Relaxed structures from a DFT study of C on Hf's site in HfZrO4 (P21)

They can include metastable forms and reference structures, such as a clean host or a free molecule. Learned potentials proposed many of the starting structures, and made any amorphous part.

A periodic cell (CHf15O64Zr16, charge -3, net moment 1 μB), relaxed in HSE06:
96
Lattice="-0.0046 0 10.5321 10.0993 0 5.2652 -0.0023 10.1551 5.266" pbc="T T T"
O 2.179 0.76 1.732
Zr 1.112 2.572 2.374
O 2.885 3.182 3.251
O 0.235 1.307 3.84
O 5.237 1.256 3.794
O 0.174 6.378 3.878
O 0.186 3.87 4.04
O 2.853 0.697 4.484
O 2.967 5.578 4.549
O 7.876 0.75 4.564
Hf 3.834 2.517 5.016
Hf 1.174 0.042 5.402
Hf 1.213 5.182 5.486
O 1.911 7.349 5.849
O 2.161 3.197 5.909
O 7.226 3.271 5.943
O 4.827 1.265 6.421
O 4.774 6.301 6.496
O 9.704 1.432 6.632
O 4.859 3.785 6.668
O 2.156 0.692 7.242
O 7.14 0.68 7.198
O 7.191 5.782 7.176
O 2.013 5.424 7.393
Zr 6.237 2.527 7.693
Zr 1.164 2.607 7.713
Zr 1.078 7.595 7.673
Zr 6.256 7.584 7.763
Zr 8.963 0.048 7.988
Zr 3.876 10.086 7.95
Zr 3.85 5.028 8.068
Zr 8.918 5.122 8.09
O 2.834 8.284 8.484
O 2.927 3.133 8.623
O 7.92 3.292 8.581
O 7.845 8.39 8.646
O 0.017 1.448 8.951
O 5.177 1.304 9.085
O 5.208 6.349 9.124
O 0.148 6.404 9.142
O 5.249 3.838 9.319
O 0.182 3.887 9.328
O 0.167 8.95 9.298
O 5.17 8.878 9.333
O 7.911 0.78 9.784
O 2.864 5.809 9.848
O 7.883 5.865 9.803
O 2.894 0.723 10.082
Hf 8.951 2.582 10.34
Hf 3.831 7.613 10.341
Hf 3.905 2.604 10.396
Hf 8.995 7.726 10.366
Hf 1.146 5.149 10.717
Hf 6.238 5.121 10.702
Hf 6.202 10.147 10.676
O 7.251 3.312 11.209
O 2.194 3.365 11.222
O 7.198 8.345 11.233
O 2.167 8.364 11.215
O 4.925 1.281 11.694
O 9.942 1.307 11.667
O 4.828 6.376 11.728
O 9.756 6.311 11.792
O 4.88 3.817 11.927
O 9.881 3.822 11.919
O 9.826 8.827 11.983
O 4.822 8.903 11.968
O 7.256 0.749 12.422
O 2.141 5.84 12.48
O 7.147 5.792 12.489
Zr 6.245 2.532 12.985
Zr 6.204 7.649 13.015
Zr 1.117 7.715 13.034
Zr 8.969 0.034 13.34
Zr 3.832 5.076 13.309
Zr 8.883 5.091 13.34
Zr 3.855 10.149 13.339
O 7.887 3.304 13.862
O 2.87 8.324 13.908
O 7.871 8.357 13.894
O 5.187 6.398 14.411
O 0.111 8.882 14.435
O 5.231 3.809 14.56
O 5.206 8.934 14.603
O 7.876 5.838 15.1
Hf 8.952 2.507 15.608
Hf 8.918 7.672 15.605
Hf 3.763 7.614 15.684
Hf 6.272 10.146 15.946
Hf 6.182 5.072 15.953
O 7.267 8.362 16.514
C 2.664 10.139 16.463
O 9.871 6.422 17.036
O 9.894 8.947 17.137
O 9.926 3.913 17.189
O 4.978 8.804 17.223

A periodic cell (CHf15O64Zr16, charge -4), relaxed in HSE06:
96
Lattice="-0.0046 0 10.5321 10.0993 0 5.2652 -0.0023 10.1551 5.266" pbc="T T T"
Zr 1.307 2.326 2.123
O 2.87 3.196 3.313
O 0.249 1.343 3.827
O 5.223 1.281 3.831
O 0.19 6.403 3.866
O 0.085 3.96 4.183
O 2.85 0.706 4.468
O 2.951 5.596 4.534
O 7.84 0.783 4.551
Hf 3.846 2.539 5.044
Hf 6.19 0.001 5.416
Hf 1.152 0.064 5.386
Hf 1.204 5.16 5.48
O 2.163 3.198 5.946
O 2.054 7.557 5.863
O 7.232 3.264 5.982
O 4.801 1.252 6.439
O 4.837 6.277 6.465
O 9.621 1.394 6.626
O 4.861 3.769 6.716
O 2.008 10.094 7.075
O 7.097 0.655 7.215
O 7.212 5.78 7.202
O 2.145 0.684 7.258
O 2.076 5.48 7.351
Zr 1.132 7.714 7.608
Zr 6.215 2.505 7.741
Zr 1.178 2.603 7.748
Zr 6.212 7.586 7.734
Zr 8.95 0.06 7.999
Zr 3.856 10.117 7.985
Zr 3.845 5.008 8.12
Zr 8.956 5.08 8.098
O 7.9 3.278 8.592
O 2.872 8.246 8.575
O 7.821 8.377 8.623
O 2.905 3.121 8.7
O 0.012 1.463 8.98
O 5.137 1.256 9.105
O 5.214 6.34 9.106
O 0.162 6.462 9.117
O 5.177 8.902 9.292
O 0.149 8.983 9.292
O 5.241 3.797 9.382
O 0.216 3.914 9.361
O 7.899 0.778 9.78
O 2.856 5.84 9.84
O 7.891 5.857 9.809
O 2.869 0.629 10.202
Hf 8.976 2.585 10.344
Hf 3.82 7.614 10.339
Hf 8.957 7.705 10.347
Hf 3.876 2.506 10.512
Hf 6.26 5.081 10.706
Hf 1.146 5.206 10.739
O 7.297 3.305 11.244
O 7.148 8.334 11.201
O 2.146 8.395 11.209
O 2.372 3.645 11.313
C 2.296 0.959 11.417
O 5.045 1.231 11.703
O 9.944 1.314 11.682
O 4.851 6.322 11.695
O 9.842 6.329 11.758
O 4.79 8.888 11.948
O 4.955 3.753 11.999
O 9.908 3.827 11.996
O 9.709 8.796 11.968
O 7.286 0.708 12.423
O 7.217 5.814 12.469
O 2.152 5.96 12.491
Zr 6.301 2.502 13.024
Zr 6.202 7.619 12.98
Zr 1.106 7.746 13.026
Zr 3.762 4.983 13.253
Zr 8.938 5.127 13.341
Zr 3.833 10.114 13.346
Zr 8.97 0.037 13.362
O 7.905 3.343 13.901
O 2.867 8.337 13.893
O 7.847 8.347 13.907
O 5.194 6.327 14.337
O 0.088 8.892 14.449
O 5.234 3.794 14.612
O 5.228 8.875 14.561
O 7.9 5.837 15.113
Hf 8.958 2.537 15.628
Hf 3.854 7.499 15.58
Hf 8.91 7.678 15.591
Hf 6.272 10.119 15.919
Hf 6.228 5.04 15.968
O 7.202 8.326 16.507
O 9.856 6.429 17.041
O 9.858 8.959 17.124
O 10.006 3.865 17.195
O 4.801 8.822 17.154

A periodic cell (CHf15O64Zr16, charge +1, net moment 1 μB), relaxed in HSE06:
96
Lattice="-0.0046 0 10.5321 10.0993 0 5.2652 -0.0023 10.1551 5.266" pbc="T T T"
O 2.19 0.516 1.716
Zr 1.062 2.583 2.431
O 2.837 3.236 3.325
O 0.221 1.265 3.861
O 5.264 1.276 3.888
O 0.2 6.363 3.87
O 0.171 3.815 4.033
O 2.849 0.738 4.492
O 2.846 5.832 4.532
O 7.88 0.723 4.558
Hf 3.845 2.547 5.088
Hf 1.157 0.011 5.426
Hf 1.167 5.076 5.428
Hf 6.23 0.02 5.465
O 2.278 8.77 5.876
O 7.223 3.221 5.987
O 2.206 3.326 5.997
O 4.923 6.326 6.429
O 4.814 1.26 6.465
O 9.748 1.388 6.647
O 4.87 3.792 6.698
O 2.245 5.974 7.094
O 2.16 0.72 7.231
O 7.135 0.672 7.231
O 7.248 5.813 7.172
Zr 1.129 2.549 7.746
Zr 6.216 2.513 7.75
Zr 6.271 7.59 7.707
Zr 1.104 7.653 7.772
Zr 8.948 0.021 8.009
Zr 3.846 5.072 8.029
Zr 8.921 5.123 8.083
Zr 3.992 10.115 8.168
O 2.843 3.24 8.646
O 7.892 3.304 8.61
O 8.013 8.312 8.61
O 2.863 8.361 8.587
O 0.019 1.371 8.976
O 5.049 1.255 9.138
O 5.208 6.339 9.067
O 0.173 6.376 9.107
O 0.166 3.841 9.326
O 5.221 3.814 9.334
O 0.166 8.911 9.326
O 5.257 8.879 9.312
O 7.851 0.787 9.79
O 2.839 5.798 9.786
O 7.903 5.833 9.832
O 2.735 0.545 10.101
Hf 8.892 2.546 10.34
Hf 3.854 7.574 10.335
Hf 3.881 2.616 10.405
Hf 8.912 7.626 10.454
Hf 6.204 0.016 10.696
Hf 1.146 5.085 10.69
Hf 6.23 5.084 10.684
O 7.221 3.284 11.248
O 7.194 8.343 11.228
O 2.202 8.361 11.223
O 2.161 3.265 11.256
O 9.904 1.283 11.68
O 4.853 6.335 11.705
O 9.936 6.321 11.748
O 4.8 1.265 11.765
O 4.845 3.807 11.931
O 9.9 3.815 11.937
O 4.838 8.873 11.934
O 9.837 8.784 12.003
O 7.178 0.752 12.442
O 2.163 5.805 12.426
O 7.223 5.815 12.44
Zr 6.227 2.565 13.008
Zr 1.179 7.613 12.952
Zr 6.244 7.615 12.989
Zr 8.899 0.069 13.291
Zr 3.825 5.061 13.315
Zr 8.893 5.072 13.339
Zr 3.846 10.082 13.256
O 7.861 3.316 13.899
O 2.866 8.298 13.865
O 7.887 8.332 13.895
O 5.208 6.345 14.354
O 0.044 8.861 14.485
O 5.185 3.817 14.587
O 5.226 8.879 14.582
O 7.899 5.831 15.092
Hf 8.949 2.461 15.635
Hf 3.953 7.545 15.569
Hf 8.898 7.643 15.622
Hf 6.266 5.005 15.962
C 2.357 10.056 16.387
O 7.244 8.402 16.526
O 9.909 6.386 16.994
O 9.912 3.886 17.206
O 4.864 8.858 17.206
O 9.924 8.917 17.184

A periodic cell (CHf15O64Zr16, charge +4), relaxed in DD-RSH-CAM:
96
Lattice="-0.0046 0 10.5321 10.0993 0 5.2652 -0.0023 10.1551 5.266" pbc="T T T"
O 2.252 0.575 1.725
Zr 1.209 2.531 2.496
O 2.828 3.273 3.332
O 0.123 1.27 3.736
O 0.11 6.456 3.849
O 5.191 1.277 3.882
O 0.21 3.851 4.005
O 2.764 0.795 4.458
Hf 3.815 2.531 5.121
Hf 1.165 5.154 5.395
Hf 6.213 0.035 5.47
O 7.24 3.26 6
O 2.192 3.387 5.985
O 2.383 8.797 5.968
O 0.054 9.773 6.079
O 9.692 0.933 6.386
O 4.926 6.301 6.403
O 4.813 1.244 6.459
O 4.876 3.769 6.699
O 2.339 5.91 7.018
O 7.288 5.824 7.106
O 7.139 0.726 7.233
O 2.197 0.778 7.218
Zr 1.119 2.548 7.697
Zr 6.209 2.501 7.746
Zr 6.28 7.548 7.716
Zr 3.896 5 8.012
Zr 8.92 5.019 7.992
Zr 1.399 7.317 8.085
Zr 8.759 0.015 8.208
Zr 4.006 10.107 8.177
O 7.902 3.244 8.596
O 2.806 3.292 8.683
O 7.932 8.274 8.683
O 2.925 8.422 8.668
O 5.038 1.229 9.123
O 5.172 6.3 9.081
O 0.1 6.274 9.169
O 0.137 3.804 9.275
O 5.203 3.774 9.331
O 0.15 8.852 9.363
O 5.264 8.875 9.371
O 2.624 6.018 9.591
O 7.839 5.682 9.692
O 7.824 0.796 9.806
O 2.754 0.535 10.122
O 9.695 9.221 10.171
Hf 8.927 2.587 10.334
Hf 3.889 2.544 10.4
Hf 3.913 7.587 10.375
Hf 8.656 7.359 10.469
Hf 1.164 4.958 10.655
Hf 6.201 4.994 10.682
Hf 1.179 10.121 10.724
O 2.206 3.239 11.267
O 7.254 3.294 11.289
O 2.253 8.378 11.253
O 7.261 8.48 11.347
O 9.955 1.301 11.596
O 4.904 6.294 11.71
O 4.846 1.235 11.772
O 10.085 6.649 11.808
O 4.874 3.76 11.94
O 9.892 3.931 11.893
O 4.853 8.843 11.978
O 7.416 6.012 12.212
O 2.248 5.769 12.305
O 7.231 0.751 12.433
Zr 1.293 7.461 12.934
Zr 6.23 2.496 13.025
Zr 6.24 7.622 13.007
Zr 3.879 5.034 13.312
Zr 8.862 5.088 13.33
Zr 3.823 10.072 13.27
O 7.81 3.422 13.92
O 2.822 8.333 13.902
O 7.918 8.358 13.923
O 10.036 1.37 14.155
O 5.199 6.326 14.321
O 5.153 3.797 14.598
O 5.235 8.845 14.604
O 7.716 0.872 14.994
O 2.786 5.891 14.96
O 7.815 5.899 15.002
Hf 8.875 2.488 15.513
Hf 3.945 7.536 15.57
Hf 8.889 7.564 15.682
Hf 6.252 4.994 15.943
Hf 6.186 10.121 16.004
C 2.409 10.06 16.423
O 7.309 8.424 16.573
O 9.943 6.229 16.97
O 9.916 3.618 17.186
O 4.925 8.842 17.251
O 10.024 8.851 17.413
Zr 8.828 10.125 18.638

A periodic cell (CHf15O64Zr16, charge +3, net moment 1 μB), relaxed in DD-RSH-CAM:
96
Lattice="-0.0046 0 10.5321 10.0993 0 5.2652 -0.0023 10.1551 5.266" pbc="T T T"
O 2.208 0.519 1.712
Zr 1.071 2.569 2.434
O 2.819 3.248 3.339
O 0.099 6.546 3.802
O 0.212 1.308 3.902
O 5.24 1.274 3.874
O 0.181 3.896 4.014
O 2.83 0.732 4.477
O 7.836 0.744 4.524
Hf 3.825 2.525 5.096
Hf 1.209 5.073 5.411
Hf 6.208 0.021 5.454
O 2.327 8.777 5.911
O 7.261 3.248 5.983
O 2.219 3.364 6.016
O 4.956 6.319 6.39
O 4.816 1.256 6.457
O 9.718 1.369 6.695
O 4.906 3.788 6.693
O 7.312 5.867 7.081
O 2.314 5.984 7.073
O 7.13 0.694 7.216
O 2.191 0.755 7.205
Zr 1.11 2.502 7.747
Zr 6.232 2.508 7.738
Zr 6.302 7.587 7.694
Zr 1.236 7.53 7.844
Zr 3.883 5.031 8.018
Zr 8.946 5.107 7.979
Zr 8.862 0.145 8.153
Zr 3.997 10.108 8.167
O 7.922 3.279 8.579
O 2.886 8.339 8.581
O 2.817 3.244 8.658
O 8.001 8.33 8.675
O 5.227 6.322 9.041
O 5.048 1.238 9.125
O 0.186 6.321 9.059
O 0.139 3.776 9.305
O 5.205 3.786 9.324
O 0.152 8.899 9.336
O 5.24 8.876 9.319
O 7.834 5.704 9.701
O 2.832 5.822 9.733
O 7.82 0.856 9.792
O 2.757 0.531 10.116
Hf 3.897 7.553 10.333
Hf 3.866 2.571 10.392
Hf 8.915 2.609 10.353
Hf 8.661 7.334 10.459
Hf 1.178 5.007 10.626
Hf 6.173 0.014 10.689
Hf 6.175 5.026 10.674
O 10.025 9.18 10.659
Hf 1.167 10.15 10.726
O 2.245 8.355 11.191
O 7.154 8.386 11.228
O 2.169 3.223 11.256
O 7.237 3.326 11.279
O 9.885 1.272 11.661
O 4.889 6.313 11.701
O 10.03 6.364 11.71
O 4.807 1.249 11.765
O 4.85 3.788 11.927
O 9.915 3.821 11.923
O 9.787 8.844 11.896
O 4.841 8.862 11.956
O 7.396 5.981 12.245
O 7.177 0.797 12.413
O 2.204 5.751 12.353
Zr 1.295 7.495 12.877
Zr 6.211 2.557 13.017
Zr 6.256 7.634 12.984
Zr 8.795 0.036 13.242
Zr 3.841 5.021 13.317
Zr 8.89 5.042 13.309
Zr 3.845 10.077 13.251
O 7.817 3.378 13.908
O 2.833 8.332 13.877
O 7.918 8.405 13.86
O 10.076 1.276 14.204
O 5.202 6.33 14.309
O 5.164 3.804 14.59
O 5.238 8.857 14.585
O 2.804 5.878 14.997
O 7.855 5.903 14.981
Hf 8.944 2.402 15.632
Hf 3.967 7.531 15.553
Hf 8.882 7.605 15.596
Hf 6.279 4.99 15.932
C 2.39 10.051 16.403
O 7.346 8.489 16.56
O 9.964 6.353 16.894
O 9.95 3.863 17.19
O 4.922 8.854 17.212
O 10.054 8.912 17.397

A periodic cell (CHf15O64Zr16, charge +2), relaxed in DD-RSH-CAM:
96
Lattice="-0.0046 0 10.5321 10.0993 0 5.2652 -0.0023 10.1551 5.266" pbc="T T T"
O 2.207 0.557 1.702
Zr 1.059 2.574 2.425
O 2.814 3.249 3.333
O 0.123 6.486 3.8
O 0.205 1.288 3.87
O 5.217 1.266 3.856
O 0.171 3.867 4.02
O 2.819 0.733 4.481
O 7.793 0.79 4.509
Hf 3.819 2.521 5.086
Hf 1.187 5.071 5.409
Hf 6.2 0.024 5.456
O 2.403 8.812 5.931
O 7.252 3.254 5.988
O 2.22 3.369 6.01
O 4.815 1.26 6.448
O 4.951 6.31 6.389
O 9.711 1.391 6.671
O 4.898 3.785 6.698
O 7.304 5.866 7.082
O 2.299 6.009 7.053
O 7.136 0.697 7.208
O 2.192 0.76 7.207
Zr 1.109 2.51 7.74
Zr 6.229 2.507 7.74
Zr 6.306 7.585 7.712
Zr 1.183 7.579 7.797
Zr 3.859 5.042 8.008
Zr 8.929 5.116 8.01
Zr 8.89 0.101 8.082
Zr 3.982 10.091 8.155
O 2.814 3.247 8.648
O 7.903 3.296 8.588
O 2.86 8.348 8.59
O 7.985 8.347 8.668
O 0.178 6.336 9.048
O 5.208 6.325 9.027
O 5.048 1.243 9.117
O 0.137 3.797 9.306
O 5.203 3.796 9.324
O 5.223 8.876 9.334
O 0.136 8.896 9.36
O 2.828 5.81 9.732
O 7.839 5.757 9.71
O 7.825 0.832 9.771
O 2.752 0.554 10.098
Hf 8.905 2.571 10.341
Hf 3.874 7.55 10.329
Hf 3.871 2.587 10.389
Hf 8.732 7.452 10.484
Hf 1.164 5.029 10.63
O 10.043 9.021 10.556
Hf 6.199 0.005 10.689
Hf 6.208 5.042 10.664
Hf 1.161 10.141 10.723
O 2.235 8.354 11.206
O 2.169 3.243 11.25
O 7.236 3.312 11.264
O 7.149 8.389 11.252
O 4.816 1.244 11.744
O 9.895 1.264 11.655
O 4.88 6.312 11.683
O 9.987 6.317 11.72
O 4.853 3.781 11.93
O 9.908 3.8 11.924
O 9.876 8.825 11.969
O 4.829 8.864 11.963
O 7.334 5.933 12.304
O 7.201 0.794 12.407
O 2.209 5.762 12.351
Zr 1.287 7.496 12.905
Zr 6.218 2.548 13.014
Zr 6.239 7.623 12.988
Zr 8.805 0.036 13.288
Zr 3.839 5.018 13.306
Zr 8.889 5.05 13.296
Zr 3.838 10.08 13.256
O 7.811 3.379 13.897
O 2.839 8.331 13.884
O 7.893 8.379 13.867
O 10.066 1.315 14.205
O 5.188 6.327 14.313
O 5.159 3.799 14.591
O 5.229 8.858 14.598
O 2.794 5.871 14.994
O 7.859 5.881 14.998
Hf 8.929 2.423 15.619
Hf 3.96 7.523 15.565
Hf 8.873 7.591 15.585
Hf 6.272 4.987 15.93
C 2.398 10.078 16.396
O 7.347 8.472 16.556
O 9.96 6.373 16.902
O 9.945 3.878 17.193
O 4.948 8.848 17.234
O 10.067 8.926 17.444

A periodic cell (CHf15O64Zr16), relaxed in DD-RSH-CAM:
96
Lattice="-0.0046 0 10.5321 10.0993 0 5.2652 -0.0023 10.1551 5.266" pbc="T T T"
O 2.225 0.54 1.7
Zr 1.061 2.579 2.442
O 2.823 3.252 3.341
O 0.212 1.246 3.841
O 5.26 1.258 3.866
O 0.184 6.313 3.856
O 0.158 3.785 4.057
O 2.835 0.76 4.478
O 2.828 5.843 4.524
O 7.885 0.734 4.569
Hf 3.849 2.536 5.094
Hf 1.163 0.003 5.417
Hf 1.164 5.072 5.428
O 2.33 8.806 5.882
O 7.242 3.238 6.001
O 2.229 3.345 6.013
O 4.836 1.242 6.443
O 4.908 6.295 6.396
O 9.754 1.4 6.645
O 4.883 3.774 6.722
O 2.241 5.97 7.098
O 2.185 0.734 7.231
O 7.149 0.684 7.221
O 7.247 5.812 7.161
Zr 6.218 2.494 7.75
Zr 6.25 7.572 7.727
Zr 1.136 2.537 7.751
Zr 1.087 7.642 7.77
Zr 8.951 0.008 7.987
Zr 3.831 5.056 8.022
Zr 8.894 5.099 8.087
Zr 3.982 10.091 8.174
O 7.875 3.305 8.625
O 2.822 8.37 8.601
O 7.821 8.381 8.642
O 2.837 3.246 8.663
O 5.168 6.33 9.043
O 5.045 1.26 9.116
O 0.149 6.381 9.095
O 0.161 8.905 9.322
O 5.213 3.812 9.354
O 0.154 3.852 9.35
O 5.18 8.871 9.365
O 7.85 0.788 9.78
O 2.807 5.811 9.775
O 7.882 5.867 9.8
O 2.756 0.558 10.097
Hf 8.894 2.515 10.353
Hf 3.891 2.609 10.415
Hf 3.819 7.559 10.356
Hf 8.976 7.684 10.356
Hf 1.144 5.091 10.718
Hf 6.249 5.082 10.678
Hf 6.247 10.14 10.724
O 2.18 3.281 11.277
O 7.246 3.3 11.259
O 2.207 8.396 11.254
O 7.245 8.362 11.252
O 9.952 1.288 11.664
O 4.872 6.324 11.675
O 9.942 6.338 11.713
O 4.835 1.253 11.752
O 4.862 3.791 11.952
O 9.92 3.817 11.963
O 9.855 8.79 12.007
O 4.872 8.861 11.963
O 7.231 0.766 12.429
O 2.183 5.823 12.423
O 7.229 5.81 12.436
Zr 6.251 2.532 13.007
Zr 6.272 7.606 12.978
Zr 1.126 7.667 13.018
Zr 3.811 5.052 13.307
Zr 8.891 5.068 13.337
Zr 3.851 10.06 13.262
O 7.844 3.344 13.914
O 2.894 8.294 13.856
O 7.885 8.347 13.903
O 10.089 1.399 14.221
O 5.19 6.344 14.323
O 0.104 8.816 14.435
O 5.174 3.804 14.61
O 5.236 8.88 14.599
O 7.881 5.844 15.079
Hf 3.959 7.536 15.549
Hf 8.946 2.457 15.63
Hf 8.893 7.64 15.625
Hf 6.266 4.995 15.958
Hf 6.23 10.149 15.981
C 2.387 10.069 16.382
O 7.239 8.388 16.521
O 9.912 6.397 17.001
O 9.902 8.923 17.148
O 9.934 3.891 17.236
O 4.884 8.85 17.238
Zr 8.941 10.132 18.612

A periodic cell (CHf15O64Zr16, charge -1, net moment 1 μB), relaxed in DD-RSH-CAM:
96
Lattice="-0.0046 0 10.5321 10.0993 0 5.2652 -0.0023 10.1551 5.266" pbc="T T T"
O 2.125 0.597 1.818
Zr 1.078 2.541 2.422
O 2.814 3.273 3.342
O 0.197 1.25 3.838
O 5.237 1.26 3.828
O 0.18 6.306 3.844
O 0.149 3.783 4.064
O 2.827 0.768 4.51
O 2.826 5.852 4.53
O 7.864 0.744 4.556
Hf 3.844 2.519 5.074
Hf 1.172 0.003 5.406
Hf 1.169 5.06 5.42
O 7.243 3.248 5.988
O 2.229 3.335 6.012
O 2.353 8.771 5.971
O 4.838 1.25 6.43
O 4.899 6.291 6.403
O 9.709 1.408 6.642
O 4.887 3.776 6.718
O 2.235 5.953 7.103
O 7.14 0.676 7.209
O 7.25 5.805 7.158
O 2.183 0.727 7.255
Zr 6.22 2.49 7.735
Zr 6.258 7.57 7.739
Zr 1.097 7.658 7.735
Zr 1.14 2.534 7.753
Zr 8.939 0.014 7.981
Zr 3.834 5.051 8.023
Zr 8.901 5.084 8.078
Zr 3.923 10.089 8.07
O 7.879 3.297 8.615
O 2.815 8.353 8.608
O 7.821 8.391 8.647
O 2.842 3.235 8.656
O 5.174 6.321 9.046
O 5.082 1.263 9.091
O 0.156 6.382 9.077
O 5.216 3.807 9.349
O 0.16 3.854 9.349
O 0.167 8.906 9.309
O 5.17 8.864 9.361
O 7.858 0.782 9.774
O 2.817 5.803 9.779
O 7.875 5.865 9.79
O 2.862 0.584 10.188
Hf 8.899 2.512 10.35
Hf 3.823 7.575 10.348
Hf 3.893 2.581 10.409
Hf 8.968 7.68 10.352
Hf 1.156 5.088 10.717
Hf 6.243 5.078 10.678
Hf 6.217 10.134 10.697
O 7.226 8.355 11.241
O 2.191 3.283 11.271
O 7.255 3.308 11.251
O 2.205 8.392 11.258
O 4.899 1.274 11.728
O 9.966 1.289 11.659
O 4.874 6.333 11.676
O 9.947 6.334 11.695
O 4.864 3.795 11.957
O 9.923 3.814 11.967
O 9.822 8.784 11.999
O 4.857 8.871 11.977
O 7.263 0.771 12.418
O 2.189 5.83 12.426
O 7.234 5.818 12.432
Zr 6.243 2.523 13.006
Zr 6.26 7.611 12.978
Zr 1.129 7.666 13.02
Zr 3.817 5.058 13.311
Zr 8.896 5.072 13.331
Zr 3.846 10.07 13.303
O 7.848 3.348 13.902
O 2.884 8.307 13.881
O 7.875 8.348 13.902
O 10.083 1.4 14.219
O 5.193 6.344 14.329
O 0.099 8.808 14.432
O 5.177 3.806 14.608
O 5.232 8.876 14.612
O 7.886 5.842 15.075
Hf 8.936 2.462 15.619
Hf 3.936 7.559 15.582
Hf 8.91 7.637 15.613
Hf 6.258 5.007 15.953
Hf 6.252 10.135 15.981
O 7.277 8.384 16.525
C 2.585 10.076 16.558
O 9.919 6.393 16.992
O 9.91 8.92 17.149
O 9.948 3.883 17.233
O 4.948 8.82 17.235
Zr 8.946 10.13 18.608

A periodic cell (CHf15O64Zr16, charge -2), relaxed in DD-RSH-CAM:
96
Lattice="-0.0046 0 10.5321 10.0993 0 5.2652 -0.0023 10.1551 5.266" pbc="T T T"
O 2.407 0.229 1.45
Zr 1.045 2.675 2.455
O 2.881 3.145 3.256
O 0.246 1.304 3.834
O 5.267 1.262 3.837
O 0.159 6.375 3.881
O 0.179 3.866 4.041
O 2.844 0.701 4.445
O 2.929 5.603 4.522
O 7.901 0.747 4.577
Hf 3.836 2.537 5.045
Hf 1.159 0.029 5.416
Hf 1.213 5.2 5.507
O 2.172 3.236 5.92
O 1.899 7.391 5.88
O 7.232 3.285 5.963
O 4.842 1.256 6.421
O 4.787 6.329 6.474
O 9.8 1.446 6.647
O 4.866 3.791 6.691
O 2.182 0.729 7.199
O 7.179 0.728 7.198
O 7.193 5.822 7.17
O 2.026 5.469 7.397
Zr 6.245 2.54 7.712
Zr 1.161 2.6 7.715
Zr 1.095 7.598 7.702
Zr 6.238 7.59 7.749
Zr 8.976 0.047 7.99
Zr 3.848 5.041 8.069
Zr 8.886 5.153 8.099
Zr 3.976 10.083 8.132
O 2.897 3.17 8.645
O 7.905 3.326 8.603
O 2.853 8.279 8.552
O 7.817 8.402 8.655
O 5.145 1.313 9.084
O 0.137 6.405 9.15
O 5.196 6.361 9.114
O 5.223 3.852 9.342
O 0.155 8.955 9.307
O 0.153 3.882 9.353
O 5.172 8.89 9.37
O 7.894 0.806 9.788
O 7.873 5.884 9.806
O 2.848 0.689 9.917
O 2.858 5.791 9.863
Hf 3.889 2.625 10.399
Hf 8.93 2.577 10.359
Hf 3.817 7.58 10.367
Hf 8.996 7.722 10.383
Hf 6.256 0.002 10.68
Hf 1.131 5.136 10.718
Hf 6.236 5.123 10.706
Hf 6.256 10.14 10.718
O 7.247 3.32 11.232
O 2.172 8.38 11.224
O 2.162 3.305 11.257
O 7.228 8.363 11.261
O 4.871 1.273 11.708
O 9.946 1.309 11.657
O 4.84 6.36 11.729
O 9.771 6.314 11.805
O 4.87 3.813 11.934
O 9.887 3.818 11.937
O 9.831 8.825 12.008
O 4.866 8.883 11.966
O 7.238 0.778 12.428
O 2.136 5.816 12.469
O 7.162 5.802 12.481
Zr 6.249 2.549 12.987
Zr 6.223 7.629 13.04
Zr 1.108 7.701 13.031
Zr 8.95 0.023 13.337
Zr 3.827 5.082 13.313
Zr 8.884 5.095 13.344
Zr 3.883 10.136 13.266
O 2.879 8.297 13.83
O 7.861 3.325 13.885
O 7.864 8.392 13.911
O 10.091 1.454 14.191
O 5.177 6.387 14.387
O 0.093 8.875 14.425
O 5.194 3.814 14.582
O 5.208 8.943 14.595
O 7.852 5.872 15.089
Hf 8.951 2.493 15.62
Hf 3.726 7.65 15.643
Hf 8.897 7.674 15.61
Hf 6.176 5.083 15.95
C 2.786 9.941 16.098
O 7.241 8.394 16.527
O 9.877 6.438 17.032
O 9.894 8.953 17.141
O 9.904 3.946 17.22
O 4.916 8.86 17.266
